Relaxed surfaces of Co2FeGa4 (P4/mmm)

Miller indices refer to the conventional cell with roughly a = 5.7 Å, c = 5.6 Å. A slab's termination, or an adsorbate's site, needn't be the most stable one. Unless it was free, the lattice is the bulk crystal's, which may come from another functional.

A (110) slab (12 Co, 6 Fe and 24 Ga atoms, net moment 1.1 μB), relaxed in r2SCAN with the first 14 atoms held:
42
Lattice="5.5612 0 0 0 8.1539 0 0 0 24.3724" pbc="T T F"
Ga 1.393 2.186 11.146
Ga 4.168 2.186 11.146
Co 0 4.265 11.148
Co 2.781 4.265 11.148
Ga 1.393 6.344 11.151
Ga 4.168 6.344 11.151
Ga 1.393 0.232 13.146
Ga 4.168 0.232 13.146
Fe 0 2.274 13.186
Co 2.781 2.274 13.186
Ga 1.393 4.315 13.227
Ga 4.168 4.315 13.227
Fe 0 6.351 13.186
Co 2.781 6.351 13.186
Co 0 0.052 7.105
Ga 1.421 1.987 7.069
Ga 4.141 1.987 7.069
Ga 1.408 6.301 7.063
Ga 4.153 6.301 7.063
Co 2.781 0.073 7.157
Ga 1.401 4.219 9.039
Ga 4.161 4.219 9.039
Fe 0 2.205 9.064
Co 2.781 2.189 9.14
Co 2.781 6.248 9.131
Fe 0 6.255 9.111
Ga 1.393 0.151 9.212
Ga 4.168 0.151 9.212
Co 2.781 0.303 15.222
Ga 1.396 2.373 15.237
Ga 4.166 2.373 15.237
Ga 1.402 6.364 15.201
Ga 4.159 6.364 15.201
Co 0 0.316 15.277
Co 2.781 2.448 17.226
Co 2.781 6.495 17.191
Fe 0 6.562 17.226
Fe 0 2.398 17.354
Ga 1.404 4.465 17.374
Ga 4.157 4.465 17.374
Ga 1.44 0.398 17.499
Ga 4.121 0.398 17.499

A (101) slab (12 Co, 6 Fe and 24 Ga atoms, net moment 1.1 μB), relaxed in r2SCAN with the first 14 atoms held:
42
Lattice="5.6988 0 0 0 8.0584 0 0 0 24.2438" pbc="T T F"
Fe 0 1.728 11.114
Co 2.849 1.728 11.114
Ga 1.398 3.766 11.095
Ga 4.301 3.766 11.095
Co 2.849 5.757 11.114
Ga 1.398 7.747 11.133
Ga 4.301 7.747 11.133
Ga 1.398 1.612 13.149
Ga 4.301 1.612 13.149
Co 0 3.647 13.126
Co 2.849 3.647 13.126
Ga 1.398 5.681 13.103
Ga 4.301 5.681 13.103
Fe 2.849 7.676 13.126
Ga 1.331 3.919 6.998
Ga 4.368 3.919 6.998
Ga 1.495 8.032 6.951
Ga 4.203 8.032 6.951
Fe 0 6.074 7.069
Co 2.849 2 7.216
Co 2.849 5.878 7.188
Ga 1.356 1.815 9.06
Ga 4.343 1.815 9.06
Fe 2.849 3.859 9.081
Co 0 7.828 9.109
Co 2.849 7.851 9.127
Ga 1.359 5.817 9.172
Ga 4.339 5.817 9.172
Co 2.849 1.536 15.097
Co 2.849 5.537 15.121
Ga 1.387 7.635 15.118
Ga 4.312 7.635 15.118
Ga 1.369 3.494 15.181
Ga 4.33 3.494 15.181
Fe 0 5.564 15.155
Fe 2.849 3.368 17.114
Co 0 7.413 17.103
Co 2.849 7.516 17.097
Ga 1.374 1.398 17.272
Ga 4.325 1.398 17.272
Ga 1.471 5.448 17.289
Ga 4.228 5.448 17.289

A (210) slab (16 Co, 8 Fe and 32 Ga atoms, net moment 1.1 μB), relaxed in r2SCAN with the first 22 atoms held:
56
Lattice="5.5612 0 0 0 12.8029 0 0 0 23.8895" pbc="T T F"
Fe 0 0.12 10.33
Co 2.781 0.12 10.33
Co 0 6.521 10.33
Co 2.781 6.521 10.33
Ga 1.393 2.062 10.94
Ga 4.168 2.062 10.94
Ga 1.393 8.491 10.994
Ga 4.168 8.491 10.994
Fe 0 3.985 11.628
Co 2.781 3.985 11.628
Ga 1.393 5.907 12.316
Ga 4.168 5.907 12.316
Ga 1.393 12.281 12.262
Ga 4.168 12.281 12.262
Co 0 1.448 12.926
Co 2.781 1.448 12.926
Fe 0 7.849 12.926
Co 2.781 7.849 12.926
Ga 1.393 9.792 13.535
Ga 4.168 9.792 13.535
Ga 1.393 3.418 13.59
Ga 4.168 3.418 13.59
Ga 1.391 3.25 7.341
Ga 4.171 3.25 7.341
Ga 1.401 10.009 7.253
Ga 4.16 10.009 7.253
Fe 0 5.203 7.737
Co 2.781 5.181 7.755
Co 2.781 11.717 8.009
Co 0 11.8 8.149
Ga 1.441 0.911 8.194
Ga 4.12 0.911 8.194
Ga 1.412 7.15 8.221
Ga 4.15 7.15 8.221
Fe 0 9.038 8.998
Co 2.781 9.011 9.064
Ga 1.402 4.591 9.708
Ga 4.159 4.591 9.708
Ga 1.437 10.915 9.9
Ga 4.124 10.915 9.9
Co 2.781 11.75 14.229
Fe 0 11.741 14.25
Ga 1.399 7.161 14.805
Ga 4.163 7.161 14.805
Ga 1.405 0.855 15.04
Ga 4.156 0.855 15.04
Fe 0 2.827 15.534
Co 2.781 2.817 15.498
Co 2.781 9.068 15.527
Co 0 9.058 15.57
Ga 1.398 10.904 16.113
Ga 4.163 10.904 16.113
Ga 1.395 4.674 16.34
Ga 4.167 4.674 16.34
Co 2.781 6.582 16.632
Fe 0 6.884 16.847

A (100) slab (16 Co, 8 Fe and 32 Ga atoms, net moment 7 μB), relaxed in r2SCAN:
56
Lattice="5.5612 0 0 0 11.3976 0 0 0 25.8036" pbc="T T F"
Fe 0 8.548 7.271
Co 2.781 8.548 7.335
Ga 1.457 6.893 8.366
Ga 4.104 6.893 8.366
Ga 1.457 10.203 8.366
Ga 4.104 10.203 8.366
Ga 1.427 1.496 8.596
Ga 4.134 1.496 8.596
Ga 1.427 4.203 8.596
Ga 4.134 4.203 8.596
Co 0 8.548 9.681
Fe 0 0.042 9.949
Fe 0 5.657 9.949
Co 0 2.849 10.008
Co 2.781 8.548 9.957
Co 2.781 0.083 10.076
Co 2.781 2.849 10.126
Co 2.781 5.615 10.076
Ga 1.373 7.11 11.382
Ga 4.188 7.11 11.382
Ga 1.373 9.987 11.382
Ga 4.188 9.987 11.382
Ga 1.375 1.381 11.573
Ga 4.186 1.381 11.573
Ga 1.375 4.318 11.573
Ga 4.186 4.318 11.573
Fe 0 8.548 12.837
Co 2.781 8.548 12.809
Fe 0 2.849 12.967
Co 2.781 2.849 12.994
Ga 1.375 7.08 14.23
Ga 4.186 7.08 14.23
Ga 1.375 10.016 14.23
Ga 4.186 10.016 14.23
Ga 1.373 1.411 14.421
Ga 4.188 1.411 14.421
Ga 1.373 4.288 14.421
Ga 4.188 4.288 14.421
Co 2.781 5.782 15.728
Co 2.781 8.548 15.678
Co 2.781 11.314 15.728
Co 2.781 2.849 15.847
Co 0 8.548 15.795
Fe 0 5.741 15.855
Fe 0 11.356 15.855
Co 0 2.849 16.122
Ga 1.427 7.195 17.207
Ga 4.134 7.195 17.207
Ga 1.427 9.901 17.207
Ga 4.134 9.901 17.207
Ga 1.457 1.194 17.437
Ga 4.104 1.194 17.437
Ga 1.457 4.504 17.437
Ga 4.104 4.504 17.437
Fe 0 2.849 18.533
Co 2.781 2.849 18.469
